Relaxed structures: Pm-3m YAg(110) on Ia-3 La2O3(110)

9 cells of YAg(110) on 2 of La2O3(110), with [2-21] along [001]; the film is strained by +4.7% and +4.7% in the plane and −3.9% along its normal. The learned potential PET-MAD placed the film on the substrate, for up to three pairs of terminations. DFT then relaxed up to 6 Å on each side of the interface, with the rest of the substrate held and the rest of the film rigid, and the same atoms of each slab alone.

The interface (45 Ag, 80 La, 120 O and 45 Y atoms), relaxed in r2SCAN+rVV10:
290
Lattice="6.5441 9.2548 0 -13.0883 9.2548 0 0 0 44.8" pbc="T T F"
La 1.867 5.608 7.222
La -1.405 14.863 7.222
O -3.95 8.563 7.318
O 5.866 8.563 7.318
O -7.515 10.188 7.272
O 2.301 10.188 7.272
O -5.606 5.542 7.404
La -1.835 7.83 7.429
O -8.879 14.797 7.404
La -5.107 17.085 7.429
O -0.43 5.976 7.512
La -8.379 12.456 7.461
La 1.437 12.456 7.461
O -3.702 15.231 7.512
O 2.182 3.456 7.625
La -5.23 10.528 7.624
La 4.586 10.528 7.624
O -1.09 12.711 7.625
O -2.876 3.511 7.719
O -6.148 12.766 7.719
O -10.645 9.176 8.937
O -0.828 9.176 8.937
La -5.065 7.072 9.02
La 4.751 7.072 9.02
O -7.581 6.875 9.102
O 2.235 6.875 9.102
O -0.577 2.401 9.247
La -1.573 4.601 9.242
O -3.849 11.656 9.247
La -4.845 13.856 9.242
O -2.661 6.83 9.343
La -8.212 9.248 9.293
La 1.604 9.248 9.293
O -5.933 16.084 9.343
O -5.814 9.372 9.589
O 4.002 9.372 9.589
La -11.321 11.447 9.555
La -1.505 11.446 9.555
O -8.82 11.604 9.574
O 0.996 11.604 9.574
La -1.453 7.955 11.133
La -4.725 17.21 11.133
O -2.71 3.474 11.166
O -5.479 5.976 11.155
O -5.982 12.729 11.166
O -8.751 15.23 11.155
La -1.475 1.429 11.331
O -0.543 5.659 11.276
La -7.994 6.041 11.332
La 1.822 6.041 11.332
La -4.747 10.683 11.331
O -3.815 14.914 11.276
O 2.224 3.686 11.404
O -1.048 12.94 11.404
La -5.077 3.617 11.54
O -8.95 8.359 11.468
O 0.866 8.359 11.468
O -12.203 10.138 11.483
O -2.386 10.138 11.483
La -8.349 12.872 11.54
O -5.649 9.246 13.012
O 4.167 9.246 13.012
La -1.823 4.759 13.084
O -2.488 7.166 13.102
La -5.095 14.014 13.084
O -5.76 16.421 13.102
O -9.032 11.274 13.223
O 0.784 11.274 13.223
La 1.636 2.314 13.312
La -4.908 6.941 13.312
La 4.908 6.941 13.312
La -1.636 11.569 13.312
O -0.784 2.609 13.402
O -4.056 11.863 13.402
O -7.328 6.716 13.523
O 2.488 6.716 13.523
La -7.994 9.123 13.541
La 1.822 9.123 13.541
O -4.167 4.636 13.613
O -7.439 13.891 13.613
La -1.45 1.025 15.088
La -4.722 10.28 15.088
O 2.377 3.726 15.159
O -0.895 5.52 15.174
O -12.047 10.208 15.248
O -2.231 10.208 15.248
O -0.895 12.981 15.159
O -4.167 14.775 15.174
La -1.822 7.834 15.316
La -8.367 12.462 15.316
La 1.45 12.462 15.316
La -5.095 17.089 15.316
O -9.265 8.241 15.384
O 0.551 8.241 15.384
La -8.367 5.916 15.545
La 1.45 5.916 15.545
O -4.313 7.937 15.459
O 5.503 7.937 15.459
O -7.095 10.424 15.474
O 2.721 10.424 15.474
O -4.056 4.558 17.02
O -7.328 13.812 17.02
O -1.041 2.271 17.109
La 1.45 2.446 17.092
O -4.313 11.525 17.109
La -1.822 11.7 17.092
O -7.095 7.071 17.23
O 2.721 7.071 17.23
La -1.636 4.627 17.32
La -8.18 9.255 17.32
La 1.636 9.255 17.32
La -4.908 13.882 17.32
O -9.265 11.438 17.41
O 0.551 11.438 17.41
La -4.722 6.809 17.548
O -2.231 6.984 17.531
La -7.994 16.064 17.548
O -5.503 16.239 17.531
O 0.784 4.697 17.62
O -2.488 13.952 17.62
La -4.722 3.339 19.095
La -7.994 12.594 19.095
O -9.265 8.085 19.166
O 0.551 8.085 19.166
O -12.047 10.572 19.181
O -2.231 10.572 19.181
La -1.45 1.42 19.324
La -7.994 6.048 19.324
La 1.822 6.048 19.324
O -7.095 10.269 19.256
O 2.721 10.269 19.256
La -4.722 10.675 19.324
O -4.314 8.302 19.392
O 5.503 8.302 19.392
O -2.377 3.735 19.466
O -5.649 5.528 19.481
O -5.649 12.99 19.466
O -8.921 14.783 19.481
La -11.639 8.23 19.552
La -1.822 8.23 19.552
O -2.351 13.878 21.03
O 0.907 4.638 21.063
La -8.357 9.398 21.126
La 1.455 9.385 21.104
O -2.482 6.642 21.24
O -8.994 11.809 21.165
O 0.8 11.805 21.15
O -5.759 15.938 21.247
La 1.656 2.341 21.31
La -4.906 6.919 21.294
La 4.897 6.929 21.334
La -1.621 11.572 21.296
O -7.312 7.255 21.43
O -0.764 2.084 21.549
La -1.442 4.473 21.549
O 2.472 7.239 21.468
O -4.066 11.332 21.537
La -4.713 13.788 21.494
O -10.677 9.305 21.624
O -0.884 9.261 21.655
La -7.993 5.658 23.117
O -5.501 5.566 23.213
La 1.804 5.641 23.197
O -4.192 8.326 23.215
O 5.654 8.324 23.187
O 2.34 10.145 23.227
La -1.8 7.794 23.334
O -7.493 10.113 23.346
O -5.958 12.89 23.297
O -8.81 14.848 23.264
La -5.058 17.172 23.327
O -2.719 3.566 23.396
La -8.367 12.505 23.409
La 1.417 12.451 23.406
O -3.817 15.114 23.408
O 2.153 3.275 23.515
O -0.591 5.713 23.519
La -5.156 10.531 23.466
O -1.079 12.539 23.452
La 4.695 10.498 23.562
La -5.013 7.014 25.016
La 4.81 7.068 25.117
O -7.491 6.879 25.201
O -0.896 8.961 25.227
O -4.046 11.553 25.206
La -4.862 13.952 25.176
La -1.734 4.547 25.302
O 2.289 6.84 25.331
O -10.686 9.194 25.291
La 1.593 9.173 25.293
La -1.659 11.285 25.319
O -5.837 16.137 25.317
O -2.675 6.747 25.379
O -0.779 2.258 25.484
La -8.239 9.34 25.536
O 0.8 11.478 25.529
O 4.031 9.293 25.557
La -11.415 11.492 25.572
O -8.943 11.691 25.56
O -5.717 9.174 26.13
Y -7.864 5.83 27.024
Y -1.629 7.8 27.042
Y -5.016 17.242 27.019
Y -5.054 11.082 27.137
Y 4.878 10.37 27.22
Y 1.947 6.093 27.339
Y -8.36 12.734 27.347
Y 1.071 12.013 27.584
Ag -4.099 5.419 27.879
Ag -0.551 4.857 28.096
Ag -3.071 13.057 28.092
Ag -8.219 15.732 28.11
Y -5.66 8.137 28.169
Ag -5.669 14.321 28.185
Ag 1.13 9.033 28.259
Ag -1.981 10.531 28.273
Ag -10.32 10.614 28.371
Ag -8.748 8.303 28.491
Y 1.291 3.093 30.086
Y -2.372 3.894 30.13
Ag -3.238 7.042 30.139
Y 3.079 8.055 30.209
Y -7.855 10.852 30.205
Y -3.106 15.208 30.174
Y -5.823 5.026 30.297
Ag 0.494 6.218 30.336
Ag -9.129 14.082 30.289
Ag -1.04 0.94 30.369
Y -0.713 9.034 30.416
Y -4.197 10.123 30.379
Ag 1.829 11.002 30.386
Ag -1.649 12.345 30.384
Ag -5.533 12.859 30.436
Y -6.557 16.359 30.351
Ag -10.698 8.914 30.463
Ag -7.053 7.705 30.619
Ag -0.343 3.434 32.739
Ag -3.979 4.463 32.739
Ag -7.614 5.491 32.739
Y 2.202 5.491 32.739
Y -1.434 6.519 32.739
Y -5.069 7.548 32.739
Ag 4.747 7.548 32.739
Y -8.705 8.576 32.739
Ag 1.111 8.576 32.739
Y -12.341 9.604 32.739
Ag -2.524 9.604 32.739
Ag -6.16 10.633 32.739
Y 3.656 10.633 32.739
Ag -9.796 11.661 32.739
Y 0.021 11.661 32.739
Y -3.615 12.689 32.739
Y -7.251 13.717 32.739
Ag -4.706 15.774 32.739
Y 1.47 2.915 35.173
Y -2.166 3.943 35.173
Y -5.801 4.972 35.173
Y 2.924 8.057 35.173
Y -0.712 9.085 35.173
Y -4.347 10.113 35.173
Y -7.983 11.142 35.173
Y -2.893 15.255 35.173
Y -6.529 16.283 35.173
Ag -1.072 0.852 35.259
Ag 0.382 5.994 35.259
Ag -3.254 7.022 35.259
Ag -6.889 8.05 35.259
Ag -10.525 9.079 35.259
Ag 1.836 11.135 35.259
Ag -1.799 12.164 35.259
Ag -5.435 13.192 35.259
Ag -9.071 14.22 35.259
Ag -0.341 3.428 37.469
Ag -3.976 4.456 37.469
Ag -7.612 5.485 37.469
Ag 4.749 7.541 37.469
Ag 1.114 8.569 37.469
Ag -2.522 9.598 37.469
Ag -6.158 10.626 37.469
Ag -9.793 11.655 37.469
Ag -4.703 15.768 37.469
Y 2.201 5.488 37.588
Y -1.435 6.516 37.588
Y -5.07 7.545 37.588
Y -8.706 8.573 37.588
Y -12.342 9.601 37.588
Y 3.655 10.63 37.588
Y 0.019 11.658 37.588
Y -3.616 12.686 37.588
Y -7.252 13.715 37.588

The strained slab of Pm-3m YAg(110) alone (45 Ag and 45 Y atoms), relaxed in r2SCAN+rVV10:
90
Lattice="6.5441 9.2548 0 -13.0883 9.2548 0 0 0 23.04" pbc="T T F"
Y 2.187 5.485 6.666
Y -1.448 6.514 6.665
Y -5.084 7.543 6.669
Y -8.719 8.571 6.662
Y -12.355 9.599 6.668
Y 3.641 10.628 6.667
Y 0.006 11.656 6.665
Y -3.629 12.683 6.666
Y -7.266 13.711 6.667
Ag -0.358 3.43 6.806
Ag -3.996 4.458 6.807
Ag -7.628 5.485 6.806
Ag 4.732 7.541 6.807
Ag 1.096 8.57 6.807
Ag -2.542 9.6 6.807
Ag -6.174 10.626 6.807
Ag -9.814 11.656 6.808
Ag -4.725 15.77 6.807
Ag -1.09 0.85 9.018
Ag 0.368 6.002 9.017
Ag -3.263 7.027 9.018
Ag -6.909 8.056 9.017
Ag -10.531 9.087 9.016
Ag 1.822 11.147 9.018
Ag -1.811 12.168 9.017
Ag -5.445 13.204 9.016
Ag -9.086 14.219 9.018
Y 1.457 2.915 9.088
Y -2.177 3.944 9.086
Y -5.813 4.971 9.087
Y 2.913 8.055 9.086
Y -0.723 9.085 9.086
Y -4.359 10.114 9.088
Y -7.994 11.14 9.086
Y -2.904 15.256 9.085
Y -6.541 16.282 9.088
Ag -0.359 3.429 11.521
Ag -3.995 4.457 11.521
Ag -7.63 5.486 11.521
Y 2.186 5.486 11.521
Y -1.45 6.514 11.521
Y -5.085 7.542 11.521
Ag 4.731 7.542 11.521
Y -8.721 8.571 11.521
Ag 1.095 8.571 11.521
Y -12.357 9.599 11.521
Ag -2.54 9.599 11.521
Ag -6.176 10.627 11.521
Y 3.64 10.627 11.521
Ag -9.812 11.656 11.521
Y 0.005 11.656 11.521
Y -3.631 12.684 11.521
Y -7.267 13.712 11.521
Ag -4.722 15.769 11.521
Ag -1.088 0.847 14.041
Y 1.454 2.91 13.956
Y -2.182 3.938 13.956
Y -5.817 4.966 13.956
Ag 0.366 5.988 14.041
Ag -3.27 7.017 14.041
Ag -6.905 8.045 14.041
Y 2.908 8.051 13.956
Ag -10.541 9.073 14.041
Y -0.728 9.08 13.956
Y -4.363 10.108 13.956
Y -7.999 11.136 13.956
Ag 1.82 11.13 14.041
Ag -1.815 12.158 14.041
Ag -5.451 13.187 14.041
Ag -9.087 14.215 14.041
Y -2.909 15.249 13.956
Y -6.545 16.278 13.956
Ag -0.357 3.423 16.252
Ag -3.992 4.451 16.252
Ag -7.628 5.479 16.252
Ag 4.733 7.536 16.252
Ag 1.098 8.564 16.252
Ag -2.538 9.592 16.252
Ag -6.174 10.621 16.252
Ag -9.809 11.649 16.252
Ag -4.719 15.762 16.252
Y 2.185 5.483 16.371
Y -1.451 6.511 16.371
Y -5.086 7.539 16.371
Y -8.722 8.568 16.371
Y -12.358 9.596 16.371
Y 3.639 10.624 16.371
Y 0.003 11.653 16.371
Y -3.632 12.681 16.371
Y -7.268 13.709 16.371

The interface (45 Ag, 80 La, 120 O and 45 Y atoms), relaxed in r2SCAN+rVV10:
290
Lattice="6.5441 9.2548 0 -13.0883 9.2548 0 0 0 44.8" pbc="T T F"
O 0.89 4.561 7.192
La -8.377 9.527 7.249
La 1.439 9.527 7.249
O -2.382 13.815 7.192
O -8.988 11.761 7.261
O 0.828 11.761 7.261
O -2.701 6.402 7.393
O -5.974 15.656 7.393
La 1.665 2.4 7.48
La -4.869 6.988 7.454
O -7.165 7.501 7.472
O 2.652 7.501 7.472
La -1.607 11.655 7.48
La -8.141 16.243 7.454
La -1.365 4.477 7.639
La -4.638 13.732 7.639
O -0.659 2.122 7.73
O -3.931 11.377 7.73
O -10.521 9.3 7.804
O -0.705 9.3 7.804
La -8 5.77 8.969
La 1.816 5.771 8.969
O -4.188 8.332 9.136
O 5.628 8.331 9.136
O -5.491 5.663 9.176
O -7.461 10.192 9.222
O 2.355 10.192 9.222
O -8.764 14.918 9.176
La -1.796 7.83 9.259
La -5.069 17.084 9.259
La -8.335 12.527 9.356
La 1.481 12.527 9.356
O 2.262 3.368 9.5
O -2.686 3.611 9.451
O -0.551 5.779 9.453
O -1.01 12.623 9.5
O -5.958 12.866 9.451
O -3.823 15.034 9.453
La -1.785 1.32 9.567
La -5.057 10.575 9.567
O -7.58 6.903 11.116
O 2.236 6.903 11.116
La -5.093 7.082 11.148
La 4.723 7.082 11.148
O -10.604 9.168 11.051
O -0.788 9.168 11.051
O -0.532 2.456 11.274
O -3.804 11.711 11.274
La -1.616 4.638 11.354
O -2.722 6.813 11.404
La -8.191 9.261 11.353
La 1.626 9.261 11.353
La -4.888 13.893 11.354
O -5.994 16.067 11.404
O -5.745 9.308 11.646
O 4.071 9.308 11.646
La -11.262 11.44 11.564
La -1.446 11.44 11.564
O -8.776 11.613 11.563
O 1.04 11.613 11.563
La -11.266 7.966 13.105
La -1.45 7.966 13.105
O -2.721 3.458 13.176
O -5.503 5.945 13.19
O -5.993 12.713 13.176
O -8.775 15.2 13.19
La -1.45 1.42 13.333
O -0.551 5.642 13.265
La -7.994 6.048 13.333
La 1.822 6.048 13.333
La -4.722 10.675 13.333
O -3.823 14.896 13.265
O 2.231 3.675 13.401
O -1.041 12.929 13.401
O -8.921 8.362 13.476
O 0.895 8.362 13.476
O -12.193 10.156 13.491
O -2.377 10.156 13.491
La -5.095 3.602 13.562
La -8.367 12.857 13.562
O -5.649 9.246 15.037
O 4.167 9.246 15.037
La -1.823 4.759 15.108
O -2.488 7.166 15.126
La -5.095 14.014 15.108
O -5.76 16.421 15.126
O -9.032 11.274 15.247
O 0.784 11.274 15.247
La 1.636 2.314 15.337
La -4.908 6.941 15.337
La 4.908 6.941 15.337
La -1.636 11.569 15.337
O -0.784 2.609 15.427
O -4.056 11.863 15.427
O -7.328 6.716 15.548
O 2.488 6.716 15.548
O -4.167 4.636 15.637
La -7.994 9.123 15.565
La 1.822 9.123 15.565
O -7.439 13.891 15.637
La -1.45 1.025 17.112
La -4.722 10.28 17.112
O 2.377 3.726 17.183
O -0.895 5.52 17.198
O -0.895 12.981 17.183
O -4.167 14.775 17.198
La -1.822 7.834 17.341
O -12.047 10.208 17.273
O -2.231 10.208 17.273
La -8.367 12.462 17.341
La 1.45 12.462 17.341
La -5.095 17.089 17.341
O -9.265 8.241 17.409
O 0.551 8.241 17.409
O -4.313 7.937 17.483
O 5.503 7.937 17.483
O -7.095 10.424 17.498
O 2.721 10.424 17.498
La -8.367 5.916 17.569
La 1.45 5.916 17.569
O -4.056 4.558 19.044
O -7.328 13.812 19.044
O -1.041 2.271 19.134
La 1.45 2.446 19.116
O -4.313 11.525 19.134
La -1.822 11.7 19.116
La -1.636 4.627 19.344
O -7.095 7.071 19.255
O 2.721 7.071 19.255
La -8.18 9.255 19.344
La 1.636 9.255 19.344
La -4.908 13.882 19.344
O -9.265 11.438 19.434
O 0.551 11.438 19.434
O 0.784 4.697 19.645
La -4.722 6.809 19.573
O -2.231 6.984 19.555
O -2.488 13.952 19.645
La -7.994 16.064 19.573
O -5.503 16.239 19.555
La -4.699 3.327 21.143
La -8.002 12.608 21.13
O -9.271 8.077 21.181
O 0.581 8.13 21.231
O -12.045 10.576 21.221
O -2.238 10.598 21.208
La -8.017 6.053 21.32
O -7.118 10.293 21.25
O 2.728 10.28 21.311
La -4.75 10.641 21.334
La -1.427 1.429 21.36
La 1.829 6.058 21.35
O -4.287 8.278 21.4
O 5.534 8.299 21.435
O -2.345 3.766 21.492
O -5.668 5.504 21.502
La -1.79 8.266 21.528
O -5.607 12.989 21.536
O -8.923 14.808 21.512
La -5.094 17.483 21.583
O 0.892 4.698 23.115
La -8.396 9.4 23.113
O -9.088 11.797 23.104
La 1.495 9.424 23.184
O 0.767 11.781 23.167
O -2.496 13.991 23.158
O -2.44 6.769 23.279
La -4.875 6.897 23.305
La -1.66 11.623 23.346
La 1.62 2.322 23.433
La 4.919 6.966 23.388
O -7.264 7.266 23.353
O 2.514 7.294 23.401
O -5.685 15.891 23.396
O -0.727 2.036 23.592
La -1.483 4.538 23.613
O -10.742 9.248 23.623
O -0.885 9.329 23.632
O -4.076 11.262 23.569
La -4.855 13.616 23.671
O -2.891 3.318 24.862
La -7.958 5.802 25.016
La 1.761 5.804 25.092
La -8.36 12.668 25.214
O -5.577 5.615 25.319
La -1.82 8.038 25.251
O -7.786 10.234 25.275
La -5.328 10.197 25.27
O -8.862 14.989 25.34
La -5.038 17.156 25.341
O -4.19 8.063 25.372
O 5.566 8.229 25.4
La 1.47 12.495 25.387
O -1.054 12.672 25.423
La -1.764 1.295 25.521
O 2.176 3.516 25.515
O 2.374 10.038 25.548
O -5.937 12.526 25.506
O -0.677 5.959 25.586
O -9.27 7.607 26.202
Y -4.816 6.753 27.036
Y -8.861 9.643 27.042
Y -8.179 16.156 27.085
Y -1.799 12.17 27.32
Y 1.56 3.012 27.509
Y 1.995 9.531 27.596
Y -1.042 5.68 27.696
Y -5.489 12.61 27.688
Ag -2.821 3.236 27.927
Ag -12.235 9.472 27.951
Ag 1.959 6.423 28.132
Y -9.051 6.479 28.084
Ag -0.895 8.96 28.096
Ag -3.53 9.869 28.131
Ag -5.424 15.42 28.065
Ag -6.262 9.463 28.218
Ag -8.583 12.66 28.23
Ag 0.916 12.311 28.57
Y -1.34 1.596 29.968
Ag -2.708 7.684 30.002
Ag 3.784 7.988 30.04
Ag -0.606 14.052 30.077
Ag -6.915 13.983 30.224
Y -3.679 4.75 30.26
Y 2.972 4.797 30.335
Ag -11.188 10.9 30.329
Y -5.822 17.044 30.343
Ag -0.209 4.61 30.358
Y -5.92 7.659 30.364
Y 0.626 7.727 30.382
Y -7.968 10.887 30.367
Ag -4.782 10.909 30.383
Y -1.405 10.876 30.364
Ag -8.997 8.009 30.477
Ag 2.074 10.738 30.46
Y -3.709 13.833 30.457
Ag -2.569 3.13 32.75
Y 0.703 3.13 32.75
Y -8.023 6.215 32.75
Ag -4.75 6.215 32.75
Y -1.478 6.215 32.75
Ag 1.794 6.215 32.75
Y -10.204 9.3 32.75
Ag -6.932 9.3 32.75
Y -3.66 9.3 32.75
Ag -0.388 9.3 32.75
Y 2.884 9.3 32.75
Ag 6.157 9.3 32.75
Ag -9.113 12.385 32.75
Y -5.841 12.385 32.75
Ag -2.569 12.385 32.75
Y 0.703 12.385 32.75
Y -8.023 15.47 32.75
Ag -4.75 15.47 32.75
Y -1.482 1.581 35.184
Y -3.663 4.666 35.184
Y 2.881 4.666 35.184
Y -5.844 7.751 35.184
Y 0.7 7.751 35.184
Y -8.026 10.836 35.184
Y -1.482 10.836 35.184
Y -3.663 13.921 35.184
Y -5.844 17.006 35.184
Ag -0.398 4.667 35.27
Ag -9.123 7.751 35.27
Ag -2.579 7.752 35.27
Ag 3.965 7.752 35.27
Ag -11.305 10.836 35.27
Ag -4.761 10.836 35.27
Ag 1.784 10.836 35.27
Ag -6.942 13.921 35.27
Ag -0.398 13.921 35.27
Ag -2.576 3.13 37.48
Ag -4.757 6.215 37.48
Ag 1.787 6.215 37.48
Ag -6.939 9.3 37.48
Ag -0.394 9.3 37.48
Ag 6.15 9.3 37.48
Ag -9.12 12.385 37.48
Ag -2.576 12.385 37.48
Ag -4.757 15.47 37.48
Y 0.701 3.128 37.599
Y -8.025 6.213 37.599
Y -1.481 6.213 37.599
Y -10.206 9.298 37.599
Y -3.662 9.298 37.599
Y 2.882 9.298 37.599
Y -5.843 12.383 37.599
Y 0.701 12.383 37.599
Y -8.025 15.468 37.599
